Relaxed structures: amorphous SiO2/HfO2 with an oxide layer of 75% Sc and 25% Eu

Each slab has the added oxide between SiO2 below and HfO2 above. Learned potentials melted, quenched and relaxed it. DFT then relaxed only its middle, for up to 12 steps.

A slab (Eu2Hf24O108Sc6Si24), relaxed in r2SCAN:
164
Lattice="10.5 0 0 0 10.5 0 0 0 29" pbc="T T F"
O 4.816 9.271 5.306
O 5.303 1.534 5.433
O 2.946 6.941 5.529
O 7.318 10.379 5.517
O 1.127 8.597 5.62
O 5.71 4.229 5.733
Si 5.718 0.02 5.88
O 1.994 0.681 5.95
O 5.503 6.865 6.014
Si 4.252 7.87 6.022
O 0.053 6.23 6.096
O 7.854 5.862 6.232
Si 1.434 7.113 6.215
O 9.991 10.393 6.223
Si 5.011 2.874 6.314
O 3.381 3.003 6.28
O 0.699 2.908 6.39
Si 1.025 9.971 6.449
Si 8.499 0.38 6.529
O 8.59 2.023 6.507
Si 6.28 5.552 6.521
Si 2.096 2.129 6.706
Si 9.253 5.872 7.064
Si 9.8 2.844 7.237
O 5.594 0.103 7.503
O 3.852 8.416 7.489
O 9.397 4.352 7.603
O 1.685 7.072 7.835
O 5.571 2.79 7.859
O 1.512 9.627 7.979
O 8.112 10.235 7.973
O 6.005 5.307 8.122
O 2.183 1.842 8.31
O 9.069 6.907 8.328
Si 2.499 8.381 8.37
O 10.091 1.973 8.573
Si 6.66 10.375 8.685
Si 5.738 3.947 8.998
O 6.823 8.761 9.221
Si 0.988 1.858 9.418
Si 8.17 7.754 9.504
O 6.385 0.908 9.882
O 4.444 4.237 9.946
O 2.918 8.464 9.903
O 6.922 3.495 10.069
O 9.32 8.64 10.204
O 1.047 3.242 10.305
O 0.97 0.585 10.362
O 7.596 6.588 10.502
Si 7.219 1.992 10.763
O 8.73 1.547 10.885
Sc 9.767 10.352 10.935
O 3.141 6.227 11.188
Si 3.413 7.824 11.278
Si 3.904 4.798 11.384
O 4.976 8.073 11.604
Si 1.279 3.495 11.864
Sc 7.034 5.524 11.97
O 2.853 3.787 12.096
O 6.623 2.114 12.283
O 0.464 4.832 12.406
O 5.142 4.998 12.389
O 2.437 8.543 12.409
O 7.475 9.122 12.398
O 0.812 2.25 12.772
Si 6.079 8.394 12.775
O 10.092 10.351 13.08
O 6.637 6.967 13.446
O 0.075 7.315 13.41
Si 7.371 2.643 13.636
O 7.462 4.26 13.584
Si 10.31 1.37 13.67
Si 0.679 5.749 13.703
Si 1.605 8.041 13.676
O 8.867 2.055 13.812
O 2.192 6.481 13.948
Sc 8.752 8.956 13.906
O 5.258 9.26 13.855
O 3.717 1.242 14.485
O 6.515 2.095 14.913
Eu 5.653 5.248 14.885
O 1.503 9.035 14.944
Hf 5.354 0.284 15.049
O 7.603 10.164 15.006
O 0.627 4.957 15.102
O 0.457 1.337 15.172
Hf 2.346 0.558 15.66
O 4.234 6.832 15.706
O 9.274 8.045 15.742
Sc 2.604 5.699 15.925
O 4.004 4.202 15.985
O 3.962 9.968 16.237
Hf 7.964 0.978 16.442
O 8.647 2.834 16.461
O 6.965 5.516 16.673
Eu 0.299 3.355 16.814
Hf 0.307 8.623 16.94
O 6.131 0.588 17.099
O 2.373 2.039 17.081
Sc 7.76 7.381 17.075
Sc 3.982 8.188 17.088
O 1.979 7.268 17.305
O 1.693 10.074 17.449
O 9.367 10.301 17.359
O 6.032 8.343 17.466
O 2.111 4.687 17.659
O 9.427 4.935 17.686
Hf 3.801 3.428 17.878
Hf 7.586 3.932 17.856
O 5.751 3.087 18.085
O 9.909 7.667 18.326
O 7.862 1.839 18.664
O 0.293 1.961 18.776
Hf 1.961 0.887 18.963
O 4.092 7.297 19.03
Hf 5.814 1.056 19.066
O 3.846 1.751 19.105
O 7.566 7.13 19.091
Hf 2.445 6.04 19.171
Hf 9.306 0.549 19.262
Hf 9.344 6.029 19.318
Hf 5.871 8.114 19.459
O 3.805 4.651 19.566
O 4.678 9.874 19.564
O 7.823 4.632 19.713
O 7.46 10.009 19.717
O 0.668 5.263 19.791
O 0.578 10.089 19.766
O 2.375 0.868 21.331
O 5.87 0.864 21.332
O 9.375 0.863 21.337
O 2.377 6.118 21.338
O 5.872 6.114 21.341
O 9.372 6.114 21.341
O 2.369 3.591 21.533
O 5.871 3.59 21.532
O 9.375 3.587 21.532
O 2.371 8.842 21.536
O 5.873 8.837 21.531
O 9.372 8.838 21.528
Hf 0.622 4.702 21.825
Hf 4.121 4.704 21.826
Hf 7.624 4.704 21.823
Hf 0.621 9.954 21.817
Hf 4.123 9.952 21.819
Hf 7.622 9.953 21.818
Hf 2.372 2.115 22.918
Hf 5.87 2.117 22.916
Hf 9.373 2.117 22.919
Hf 2.372 7.368 22.922
Hf 5.873 7.366 22.923
Hf 9.373 7.37 22.92
O 0.63 0.822 23.291
O 4.124 0.822 23.29
O 7.615 0.825 23.288
O 4.118 3.262 23.346
O 7.624 3.264 23.343
O 0.628 6.074 23.295
O 4.122 6.071 23.3
O 7.624 6.074 23.296
O 0.618 8.515 23.345
O 4.123 8.512 23.344
O 7.623 8.515 23.344
O 0.62 3.262 23.351

A slab (Eu2Hf24O108Sc6Si24), relaxed in r2SCAN:
164
Lattice="10.5 0 0 0 10.5 0 0 0 29" pbc="T T F"
O 3.835 1.949 5.374
O 5.42 7.312 5.373
O 7.179 9.641 5.534
O 4.566 9.791 5.456
O 4.214 4.76 5.621
O 2.009 0.063 5.808
O 2.869 7.014 5.912
O 0.617 8.298 5.864
Si 5.799 8.831 5.939
O 9.753 10.49 5.866
Si 3.579 0.453 6.017
O 0.619 5.64 6
Si 4.319 6.324 6.116
O 7.817 1.751 6.223
Si 3.627 3.347 6.22
Si 8.202 0.136 6.346
O 2.006 3.444 6.398
Si 0.658 9.84 6.362
O 9.778 3.491 6.508
Si 1.352 7.005 6.46
Si 0.667 4.243 6.83
Si 8.435 2.931 7.208
O 5.976 8.555 7.532
O 3.978 0.544 7.595
O 4.425 3.103 7.616
O 7.401 4.099 7.731
O 4.625 6.351 7.719
O 8.092 10.269 7.941
O 0.725 9.852 7.971
O 1.272 7.04 8.094
O 0.771 4.534 8.429
Si 4.677 1.736 8.454
Si 5.634 7.336 8.545
O 8.822 2.155 8.575
O 9.262 5.928 8.723
O 6.238 1.427 8.778
Si 0.359 6.011 8.93
Si 7.788 0.97 8.989
Si 7.849 5.138 8.983
O 6.863 6.361 8.995
Si 1.093 10.096 9.517
O 2.467 9.247 9.716
O 4.882 7.925 9.801
O 1.301 1.131 9.904
O 4.1 1.917 10.012
O 0.85 6.317 10.404
O 8.049 0.391 10.47
O 7.806 4.49 10.483
Si 3.763 8.791 10.538
O 10.361 9.497 10.456
O 4.568 10.084 11.078
Si 4.491 1.169 11.424
Si 9.294 10.323 11.389
Eu 1.115 2.288 11.688
O 3.236 7.795 11.69
Si 0.252 6.202 11.868
O 9.17 6.225 11.877
Si 8.016 5.05 12.036
O 9.982 1.077 12.108
O 5.771 1.631 12.252
O 0.927 4.796 12.38
O 3.168 1.276 12.524
O 8.611 9.48 12.619
O 6.81 5.879 12.743
O 0.707 7.512 12.724
O 8.595 3.933 13.015
Si 2.301 7.966 12.969
O 2.112 9.546 13.283
Eu 6.89 0.306 13.596
Si 3.224 0.133 13.796
O 2.848 4.086 13.894
Si 1.245 4.282 13.93
O 4.701 9.958 13.85
O 0.559 2.839 14.022
O 2.838 6.971 14.078
Sc 9.609 8.535 14.243
Hf 6.694 6.226 14.678
O 5.246 4.736 14.836
O 7.98 1.911 14.946
Sc 9.225 3.454 14.891
O 0.589 5.276 14.994
O 8.483 7.131 15.03
Si 3.784 4.19 15.202
O 2.893 0.524 15.305
O 6.1 8.012 15.329
O 0.515 8.235 15.529
Sc 6.184 2.903 15.608
O 7.643 4.63 15.635
O 6.049 0.773 15.745
O 8.657 9.688 15.714
Hf 1.781 6.84 15.767
O 4.094 2.786 15.921
Sc 4.914 9.498 15.91
O 3.043 5.13 16.294
O 3.297 8.143 16.393
Sc 7.964 0.764 16.761
Hf 8.177 8.023 16.946
O 9.287 3.207 17.098
Sc 2.761 1.32 17.156
O 9.337 6.302 17.431
O 1.392 2.92 17.519
O 6.596 3.094 17.549
O 6.773 6.502 17.508
O 6.86 9.602 17.587
Hf 8.071 4.71 17.744
O 1.476 10.184 17.765
O 1.662 6.611 17.853
O 4.109 10.279 17.88
Hf 2.648 4.395 18.168
Hf 2.692 8.627 18.174
O 9.294 1.018 18.506
O 9.456 8.469 18.545
O 3.685 2.613 18.568
Hf 10.396 2.808 18.879
O 4.364 5.023 18.93
Hf 0.017 6.513 19.069
Hf 5.465 3.097 19.202
Hf 5.652 6.553 19.199
O 4.326 8.094 19.171
Hf 5.652 9.853 19.16
Hf 0.053 10.103 19.177
O 9.443 4.627 19.262
O 6.282 1.244 19.621
O 1.385 4.769 19.63
O 6.765 4.765 19.616
O 1.098 1.324 19.732
O 6.75 8.214 19.748
O 1.273 8.297 19.69
O 0.123 3.005 21.298
O 5.369 3.021 21.296
O 0.127 6.508 21.299
O 5.372 6.51 21.297
O 0.12 10.014 21.292
O 5.37 10.008 21.289
O 2.647 3.014 21.496
O 7.897 3.014 21.491
O 2.65 6.512 21.492
O 7.902 6.508 21.486
O 2.647 10.013 21.484
O 7.894 10.01 21.496
Hf 1.532 1.262 21.778
Hf 6.785 1.262 21.778
Hf 1.534 4.763 21.784
Hf 6.781 4.763 21.781
Hf 1.535 8.263 21.776
Hf 6.784 8.257 21.778
Hf 4.118 3.014 22.882
Hf 9.368 3.01 22.88
Hf 4.12 6.513 22.882
Hf 9.368 6.508 22.879
Hf 4.118 10.012 22.872
Hf 9.371 10.009 22.877
O 5.411 1.264 23.245
O 0.162 8.264 23.246
O 5.412 8.263 23.249
O 0.162 1.257 23.252
O 2.971 1.261 23.303
O 8.222 1.263 23.305
O 0.161 4.758 23.254
O 2.971 4.766 23.313
O 5.412 4.765 23.256
O 8.22 4.763 23.308
O 2.971 8.266 23.303
O 8.222 8.255 23.305

A slab (Eu2Hf24O108Sc6Si24), relaxed in r2SCAN:
164
Lattice="10.5 0 0 0 10.5 0 0 0 29" pbc="T T F"
O 3.696 0.195 5.437
O 1.957 2.213 5.475
O 0.95 10.071 5.524
O 6.264 9.827 5.638
O 7.103 7.134 5.811
O 8.821 9.131 5.82
Si 2.177 0.62 5.897
O 6.562 4.452 5.905
O 9.173 5.46 5.901
O 1.336 4.87 5.991
O 3.919 3.954 6.25
O 0.394 7.495 6.152
Si 5.102 0.3 6.294
Si 2.313 3.588 6.341
Si 7.601 5.665 6.348
Si 7.304 8.705 6.265
Si 10.387 9.056 6.308
O 5.554 1.892 6.414
Si 0.138 5.901 6.502
Si 5.445 3.518 6.708
O 2.238 0.575 7.506
O 4.855 10.169 7.778
O 2.057 3.175 7.889
O 6.982 8.707 7.879
O 10.259 9.547 7.851
O 7.612 5.646 7.97
O 0.058 5.784 8.117
O 5.776 3.847 8.298
Si 1.889 1.726 8.573
Si 5.565 8.991 8.644
O 4.657 7.613 8.683
O 2.482 6.239 8.913
O 0.335 1.472 8.97
Si 6.919 4.729 9.102
Si 10.296 10.442 9.18
Si 0.938 6.128 9.397
O 2.953 1.562 9.74
O 8.163 3.859 9.819
Si 3.639 6.94 9.825
O 8.836 0.061 9.893
O 0.512 7.494 10.155
O 5.73 9.36 10.199
O 0.962 9.967 10.163
O 6.335 5.671 10.282
O 0.717 5.026 10.546
O 2.991 8.254 10.557
Si 1.442 8.616 10.874
O 3.905 5.852 11.045
Si 3.313 1.784 11.293
Si 8.427 0.508 11.386
O 4.044 3.225 11.368
Si 8.548 3.616 11.378
Si 5.541 10.051 11.647
O 4.332 0.587 11.739
O 8.803 2.056 11.729
O 6.896 0.423 11.777
Si 6.956 5.759 11.785
O 8.421 6.388 11.782
O 2.014 1.657 12.207
O 7.224 4.145 12.19
Si 3.714 4.609 12.174
Si 0.716 5.062 12.168
O 9.855 4.087 12.355
O 1.209 8.92 12.415
O 9.321 10.15 12.433
O 2.139 4.51 12.618
O 5.529 9.032 12.899
O 6.152 6.503 12.979
O 0.44 6.338 13.141
Sc 1.05 0.364 13.287
O 4.569 4.578 13.521
O 3.606 7.358 13.472
Sc 8.997 6.508 13.677
Si 5.149 7.648 13.689
Si 8.866 9.692 13.963
Sc 1.92 8.052 14.145
O 8.185 8.273 14.116
Sc 9.161 2.943 14.24
O 2.446 10.121 14.447
O 8.174 0.57 14.545
O 0.231 1.836 14.596
O 8.305 4.855 14.615
O 10.296 9.646 14.738
Eu 6.056 4.896 15.11
O 5.489 7.426 15.29
Eu 3.748 0.814 15.679
O 5.452 2.624 15.914
O 1.693 7.651 15.991
O 5.556 10.152 15.957
Sc 9.929 0.631 16.135
Sc 6.925 1.133 16.095
O 8.647 2.494 16.11
Hf 5.223 8.496 17.153
O 3.371 9.739 17.348
O 8.062 10.363 17.309
O 6.491 4.796 17.38
O 0.1 9.687 17.59
O 0.182 1.795 17.729
O 3.44 1.848 17.73
O 0.135 4.301 17.748
O 3.464 4.378 17.726
O 7.037 7.626 17.736
O 3.723 7.246 17.758
O 10.391 7.179 17.836
Hf 1.819 8.286 17.787
O 7.008 2.126 18.009
Hf 8.942 3.114 18.04
Hf 5.21 3.243 18.048
Hf 8.868 8.485 18.133
Hf 1.823 3.257 18.251
O 5.507 9.897 18.809
Hf 6.884 5.94 19.137
Hf 3.634 0.391 19.175
O 8.611 4.698 19.19
Hf 3.596 5.848 19.247
Hf 10.492 5.77 19.233
Hf 0.188 0.417 19.304
Hf 7.151 0.525 19.259
O 1.893 9.838 19.422
O 5.288 4.591 19.543
O 1.789 4.63 19.63
O 1.801 7.097 19.574
O 8.855 9.808 19.635
O 5.21 1.808 19.689
O 1.795 1.863 19.728
O 8.93 1.874 19.66
O 5.295 7.093 19.747
O 8.727 7.129 19.707
O 0.045 0.699 21.344
O 3.542 0.699 21.343
O 7.047 0.699 21.343
O 0.047 5.948 21.342
O 3.55 5.95 21.343
O 7.051 5.949 21.34
O 0.05 3.227 21.541
O 3.551 3.226 21.543
O 7.053 3.228 21.54
O 0.05 8.476 21.537
O 3.55 8.478 21.537
O 7.048 8.477 21.535
Hf 1.799 2.115 21.829
Hf 5.302 2.116 21.828
Hf 8.8 2.114 21.829
Hf 1.8 7.366 21.825
Hf 5.299 7.365 21.823
Hf 8.799 7.365 21.822
Hf 0.05 4.701 22.929
Hf 3.551 4.701 22.93
Hf 7.053 4.704 22.927
Hf 7.048 9.949 22.927
Hf 0.048 9.951 22.927
Hf 3.548 9.952 22.928
O 1.797 0.746 23.302
O 5.296 0.747 23.299
O 8.798 0.748 23.304
O 1.801 5.996 23.298
O 5.302 5.997 23.297
O 8.8 6 23.3
O 1.799 8.806 23.35
O 8.797 8.806 23.347
O 1.799 3.554 23.357
O 5.303 3.557 23.354
O 8.801 3.558 23.354
O 5.299 8.805 23.351

A slab (Eu2Hf24O108Sc6Si24), relaxed in r2SCAN:
164
Lattice="10.5 0 0 0 10.5 0 0 0 29" pbc="T T F"
O 8.274 3.358 5.286
O 6.327 1.685 5.367
O 5.627 4.313 5.601
O 10.084 5.055 5.695
O 4.597 10.316 5.727
O 1.891 0.118 5.826
Si 6.782 3.162 5.858
O 0.167 2.249 6
Si 9.652 3.538 6.142
O 1.067 7.062 6.148
O 9.786 10.264 6.127
O 9.02 7.674 6.167
O 7.184 9.766 6.229
Si 5.993 0.391 6.295
O 3.303 5.57 6.442
O 3.271 8.268 6.367
Si 3.222 9.884 6.447
Si 0.534 0.724 6.529
Si 10.114 6.482 6.505
Si 8.67 9.215 6.658
Si 4.653 4.762 6.867
Si 2.508 6.942 6.859
O 6.888 3.154 7.486
O 4.352 3.371 7.703
O 9.363 3.619 7.725
O 5.704 0.952 7.819
O 5.41 5.811 7.833
O 3.261 10.345 7.999
O 9.987 6.098 8.097
O 0.81 0.624 8.159
Si 5.638 2.513 8.292
O 8.748 9.251 8.279
O 2.224 7.022 8.452
Si 9.175 4.836 8.764
O 6.569 7.898 8.777
Si 2.168 0.381 9.049
O 7.698 5.417 9.028
Si 6.348 6.304 9.033
Si 7.623 9.001 9.406
O 1.748 9.418 9.799
O 5.653 2.366 9.885
Si 2.331 7.861 9.913
O 6.915 10.374 9.883
O 2.515 1.587 10.02
O 9.979 4.587 10.159
O 5.668 6.021 10.478
Si 6.699 1.304 10.666
O 1.395 6.678 10.675
O 3.682 8.104 10.766
O 8.22 8.374 10.778
O 7.968 2.247 10.857
O 1.931 3.975 10.888
Si 0.857 5.191 10.931
Si 1.895 2.384 11.312
O 0.343 1.998 11.599
O 5.806 0.83 11.948
Sc 8.751 3.741 11.969
Si 5.779 5.543 12.06
O 9.341 10.38 12.15
Si 8.857 8.845 12.21
Eu 5.159 8.886 12.246
O 7.261 4.943 12.268
O 0.157 5.202 12.4
O 10.01 7.798 12.537
O 2.804 1.923 12.566
O 4.698 4.411 12.562
Si 9.962 1.242 12.791
Sc 4.774 2.398 12.816
O 5.311 6.828 12.963
O 7.565 8.785 13.231
O 8.959 2.372 13.336
Si 0.121 6.541 13.393
O 1.623 6.954 13.861
O 0.418 0.86 14.028
Eu 3.385 5.546 14.348
O 2.269 3.717 14.46
O 9.562 6.082 14.485
O 5.524 9.591 14.496
O 4.896 1.876 14.608
Si 7.104 9.31 14.757
Hf 2.077 1.847 14.855
O 2.931 10.329 15.003
O 7.869 0.183 15.152
O 10.273 9.119 15.17
Sc 1.827 8.607 15.488
Hf 4.666 0.422 15.941
Sc 9.328 7.388 15.884
O 3.51 7.475 15.85
O 7.389 8.177 15.873
Hf 9.679 0.34 15.951
O 0.549 1.875 16.271
O 3.207 1.809 16.543
O 0.75 7.235 16.544
O 3.764 5.066 16.59
Si 3.788 6.605 17.189
O 5.595 1.705 17.527
O 5.5 9.706 17.509
O 8.83 1.575 17.588
O 9.459 9.62 17.634
O 1.786 9.534 17.653
Hf 3.938 3.186 17.812
O 5.758 4.135 17.849
O 8.946 4.158 17.809
O 1.88 3.783 17.935
O 5.199 6.894 17.942
O 8.976 7.114 17.877
Hf 0.073 2.888 17.98
Sc 6.92 8.079 18.031
Hf 7.271 2.869 18.198
Hf 0.404 8.085 18.283
O 2.636 6.762 18.361
Hf 5.43 0.284 19.22
O 0.364 1.356 19.207
O 3.639 1.514 19.155
Hf 2.138 0.135 19.313
Hf 8.987 0.232 19.288
Hf 8.939 5.598 19.325
Hf 1.876 5.214 19.381
Sc 5.683 5.449 19.391
O 7.237 6.666 19.521
O 7.224 1.422 19.567
O 0.297 6.547 19.561
O 7.286 9.427 19.604
O 3.765 4.341 19.681
O 0.149 4.074 19.79
O 7.358 4.115 19.828
O 3.797 9.539 19.822
O 0.259 9.42 19.862
O 2.014 0.071 21.429
O 5.515 0.074 21.43
O 9.005 0.075 21.43
O 2.014 5.322 21.433
O 5.515 5.326 21.435
O 9.007 5.326 21.436
O 2.017 2.795 21.624
O 5.519 2.798 21.63
O 9.017 2.799 21.628
O 2.016 8.045 21.626
O 5.517 8.047 21.63
O 9.015 8.048 21.628
Hf 0.267 3.911 21.916
Hf 3.767 3.911 21.916
Hf 7.266 3.916 21.919
Hf 0.267 9.159 21.912
Hf 3.768 9.16 21.913
Hf 7.266 9.165 21.916
Hf 2.017 1.323 23.012
Hf 5.518 1.325 23.015
Hf 9.016 1.326 23.014
Hf 2.017 6.574 23.016
Hf 5.517 6.575 23.02
Hf 9.015 6.576 23.019
O 0.264 0.03 23.381
O 3.766 0.029 23.384
O 7.265 0.031 23.392
O 0.268 2.471 23.441
O 3.766 2.47 23.442
O 7.268 2.473 23.442
O 0.265 5.28 23.387
O 3.767 5.28 23.389
O 7.264 5.282 23.397
O 0.267 7.722 23.442
O 3.766 7.722 23.443
O 7.268 7.724 23.444

A slab (Eu2Hf24O108Sc6Si24), relaxed in r2SCAN:
164
Lattice="10.5 0 0 0 10.5 0 0 0 29" pbc="T T F"
O 10.432 10.447 5.085
O 2.629 0.649 5.185
O 0.204 5.222 5.183
O 7.85 9.579 5.208
O 2.8 4.302 5.302
O 0.784 2.546 5.363
O 5.471 4.987 5.414
O 8.093 5.905 5.373
O 9.876 7.841 5.536
O 6.049 7.687 5.567
O 5.212 10.276 5.581
Si 1.084 0.961 5.666
Si 1.238 4.073 5.764
Si 9.383 9.387 5.778
O 4.524 2.376 5.898
Si 6.55 6.152 5.881
Si 9.622 6.257 5.883
Si 4.257 4.004 5.997
Si 6.425 9.243 5.965
Si 4.026 0.804 6.054
O 1.032 0.646 7.254
O 1.184 4.244 7.376
O 9.28 9.691 7.383
O 6.723 6.075 7.475
O 9.85 6.064 7.502
O 3.598 0.367 7.587
O 4.113 4.438 7.555
O 6.734 9.429 7.568
Si 8.024 10.09 8.331
Si 2.177 0.593 8.376
O 7.815 1.216 8.422
Si 0.467 5.274 8.396
O 5.628 2.714 8.701
Si 6.33 6.477 8.938
Si 4.739 4.04 8.983
O 1.588 6.273 9.047
O 2.278 2.026 9.09
O 5.259 7.682 9.132
Si 6.851 2.009 9.531
O 1.818 10.038 9.55
O 10.408 4.402 9.641
O 5.666 5.177 9.621
O 7.708 6.755 9.721
O 8.143 9.482 9.8
O 3.629 3.871 10.148
O 7.685 3.112 10.419
Si 2.779 2.554 10.516
O 6.135 1.041 10.609
Si 1.89 6.712 10.59
Si 4.784 7.96 10.67
O 3.435 7.081 10.912
O 1.002 7.993 10.942
O 4.566 9.521 10.944
Si 1.214 9.602 11.022
Si 0.475 4.195 11.156
O 10.184 10.123 11.246
Si 7.521 6.88 11.323
Si 8.714 9.458 11.321
O 3.674 1.522 11.355
O 1.48 2.941 11.393
Si 4.932 0.483 11.546
O 1.326 5.522 11.563
O 6.011 7.43 11.608
Si 8.076 3.87 11.801
O 8.687 7.874 11.845
O 7.607 5.407 11.948
O 9.68 3.888 12.043
O 2.117 9.973 12.27
O 7.727 10.167 12.327
O 7.413 3.172 13.1
O 5.092 0.458 13.168
Sc 6.88 10.208 14.041
Eu 2.683 0.456 14.12
O 6.044 8.325 14.385
O 8.336 1.111 14.527
Si 8.052 2.676 14.507
O 0.55 10.256 14.563
O 9.513 6.594 14.805
O 9.544 3.229 14.878
Eu 0.728 8.071 14.941
Sc 7.749 7.463 15.199
O 2.921 9.135 15.425
O 1.774 2.084 15.477
Sc 10.282 1.174 15.558
O 8.053 9.373 15.634
O 6.949 2.992 15.676
Sc 10.279 4.939 15.671
O 1.469 6.05 15.651
O 4.141 5.959 15.728
Sc 4.577 7.901 15.666
Sc 5.488 4.517 15.953
O 6.912 5.877 15.995
O 3.754 3.819 17.124
O 0.67 8.317 17.148
Hf 2.643 5.673 17.22
O 3.548 0.686 17.279
O 8.871 0.909 17.28
O 1.103 4.121 17.326
O 8.964 4.407 17.326
O 5.942 8.163 17.26
O 0.934 0.661 17.406
O 6.334 0.732 17.377
Hf 2.3 2.317 17.44
O 8.568 7.615 17.463
O 3.273 7.666 17.496
Hf 7.615 9.589 17.581
Hf 7.508 2.454 17.749
Hf 2.355 9.5 17.658
O 6.308 4.265 17.817
Hf 7.654 5.901 17.962
Hf 10.215 7.77 18.839
Hf 4.941 0.692 18.923
Hf 10.316 4.257 18.939
O 4.024 5.77 18.852
Hf 4.846 7.683 18.919
Hf 10.16 0.789 18.956
O 9.037 2.56 19.136
Hf 4.8 3.913 19.141
O 1.172 6.072 19.084
O 3.804 9.478 19.122
O 9.072 9.539 19.053
O 3.638 2.317 19.247
O 6.232 2.343 19.29
O 1.081 2.454 19.299
O 9.171 5.962 19.337
O 1.106 9.467 19.391
O 6.365 9.598 19.377
O 6.51 6.348 19.523
O 5.123 7.848 20.916
O 10.452 0.706 21.049
O 0.054 4.274 21.014
O 5.198 4.431 21.02
O 10.462 7.711 21.035
O 2.47 7.778 21.095
O 2.487 0.66 21.24
O 5.282 0.813 21.152
O 2.547 4.316 21.154
Hf 1.647 2.524 21.382
O 7.742 4.017 21.444
Hf 1.44 5.979 21.401
Hf 6.473 9.473 21.388
Hf 1.358 9.475 21.465
Hf 6.683 5.843 21.571
O 7.718 7.869 21.615
O 7.793 0.385 22.04
Hf 6.594 2.322 22.53
Hf 3.957 7.751 22.509
Hf 9.321 4.203 22.628
Hf 4.076 4.452 22.663
Hf 9.379 7.544 22.666
Hf 4.009 0.565 22.762
Hf 9.554 0.865 22.761
O 3.233 2.529 22.832
O 0.317 2.528 22.908
O 5.305 6.281 22.945
O 0.127 5.955 22.97
O 2.813 6.069 22.999
O 5.252 9.288 22.958
O 8.187 5.895 23.089
O 2.702 9.412 23.071
O 10.225 9.44 23.114
O 5.765 3.808 23.45
O 8.404 2.475 23.47
O 5.534 1.255 23.77

A slab (Eu2Hf24O108Sc6Si24), relaxed in r2SCAN:
164
Lattice="10.5 0 0 0 10.5 0 0 0 29" pbc="T T F"
O 8.019 7.15 5.323
O 6.321 9.27 5.429
O 5.318 6.712 5.575
O 4.869 4.063 5.716
O 8.17 0.663 5.778
Si 6.573 7.713 5.901
O 5.598 1.404 5.95
O 0.346 6.641 5.97
O 3.066 2.214 6.128
Si 6.651 0.181 6.215
O 2.818 5.676 6.222
Si 4.449 5.534 6.316
O 0.367 1.914 6.367
Si 4.62 2.615 6.448
Si 9.285 6.987 6.362
O 8.524 3.012 6.548
Si 9.27 1.555 6.644
O 1.88 10.378 6.694
Si 1.857 1.486 6.926
Si 1.638 6.504 6.972
O 9.398 8.479 7.014
O 8.886 5.684 7.244
O 2.342 7.92 7.292
O 6.735 7.722 7.521
Si 8.494 4.187 7.66
O 6.513 10.289 7.813
O 4.791 5.529 7.911
Si 1.972 9.331 7.927
O 9.37 0.597 7.967
O 4.869 2.918 8.05
Si 9.541 9.507 8.27
O 7.057 4.287 8.361
O 1.124 5.967 8.439
O 2.27 1.735 8.513
Si 6.81 8.898 8.631
O 9.59 3.572 8.688
Si 5.484 4.293 8.705
O 0.569 9.319 8.763
O 3.149 9.835 8.919
O 8.323 9.056 9.259
Si 2.722 0.726 9.717
O 5.727 8.447 9.671
Si 1.176 5.853 10.08
Si 9.478 3.835 10.302
O 5.432 4.399 10.329
O 10.238 5.256 10.547
O 1.421 0.539 10.669
O 3.922 1.251 10.673
O 1.563 7.321 10.725
O 10.06 2.467 10.886
O 2.212 4.829 10.871
O 8.009 4.074 10.963
Si 5.498 8.689 11.234
O 3.885 8.659 11.349
Si 6.484 3.794 11.444
O 6.237 2.214 11.509
O 5.969 10.203 11.542
Si 0.346 1.276 11.626
Si 5.153 1.056 11.729
Si 2.625 7.828 11.862
O 6.349 7.699 12.103
Si 2.499 5.045 12.485
O 9.95 0.339 12.578
O 3.245 6.505 12.588
O 1.176 2.055 12.79
O 1.963 8.841 12.948
O 6.309 4.399 12.957
O 3.521 3.933 13.125
O 4.59 1.09 13.266
Sc 6.926 6.359 13.353
O 1.226 5.158 13.466
Sc 2.845 2.126 13.731
O 8.557 5.924 14.198
Sc 0.054 0.991 14.354
Si 2.406 9.133 14.484
O 5.447 6.273 14.698
Sc 4.877 4.392 14.759
O 4.034 9.279 14.837
O 1.895 0.123 14.88
O 8.654 1.82 15.023
Sc 5.046 0.465 15.318
O 1.309 2.57 15.278
Eu 8.466 4.107 15.272
Sc 1.214 5.826 15.303
O 2.027 7.762 15.28
O 3.991 2.191 15.481
O 6.919 10.357 15.826
O 3.138 5.149 15.949
Eu 4.192 7.335 16.049
O 9.72 10.248 15.973
Si 8.343 0.613 16.052
O 6.348 4.16 16.154
O 10.306 4.784 16.224
Hf 2.374 2.074 16.751
O 5.03 0.67 17.579
O 5.214 8.458 17.638
O 8.219 0.937 17.681
O 1.138 0.91 17.807
O 8.421 3.557 17.778
O 1.226 8.681 17.782
O 4.862 5.908 17.891
O 1.356 6.045 17.861
O 8.327 6.022 17.922
O 8.358 8.818 17.904
O 3.94 3.107 18.019
Hf 10.219 9.796 18.04
O 1.498 3.448 18.105
Hf 6.699 4.771 18.071
Hf 3.049 4.905 18.051
Hf 6.594 9.782 18.128
Hf 10.107 4.739 18.214
Hf 4.852 1.785 19.223
Hf 8.253 2.164 19.323
O 6.436 3.136 19.252
Hf 8.366 7.399 19.444
Hf 1.382 7.479 19.368
Hf 1.1 1.957 19.547
Hf 4.885 7.36 19.451
O 9.987 3.171 19.613
O 3.178 8.267 19.578
O 10.091 8.443 19.646
O 6.605 0.652 19.74
O 10.004 0.655 19.745
O 6.596 8.439 19.692
O 3.016 1.233 19.829
O 3.096 5.761 19.83
O 6.579 5.917 19.819
O 10.079 5.965 19.825
O 1.31 4.197 21.427
O 4.805 4.199 21.43
O 8.314 4.201 21.43
O 1.305 9.448 21.422
O 4.815 9.449 21.423
O 8.309 9.451 21.423
O 1.313 1.476 21.611
O 4.808 1.477 21.616
O 8.311 1.476 21.616
O 1.311 6.723 21.62
O 4.81 6.725 21.618
O 8.308 6.725 21.618
Hf 3.06 0.359 21.901
Hf 6.559 0.36 21.904
Hf 10.061 0.357 21.903
Hf 3.059 5.606 21.913
Hf 6.559 5.609 21.91
Hf 10.059 5.607 21.913
Hf 1.312 2.941 23.009
Hf 4.809 2.942 23.011
Hf 8.313 2.942 23.009
Hf 1.31 8.192 23.007
Hf 4.811 8.194 23.007
Hf 8.309 8.197 23.008
O 3.059 1.789 23.436
O 6.559 1.795 23.432
O 10.063 1.792 23.429
O 3.055 4.232 23.386
O 6.56 4.235 23.381
O 10.064 4.235 23.387
O 3.062 7.043 23.439
O 6.558 7.046 23.436
O 10.058 7.045 23.435
O 3.057 9.483 23.369
O 6.562 9.489 23.379
O 10.059 9.486 23.378
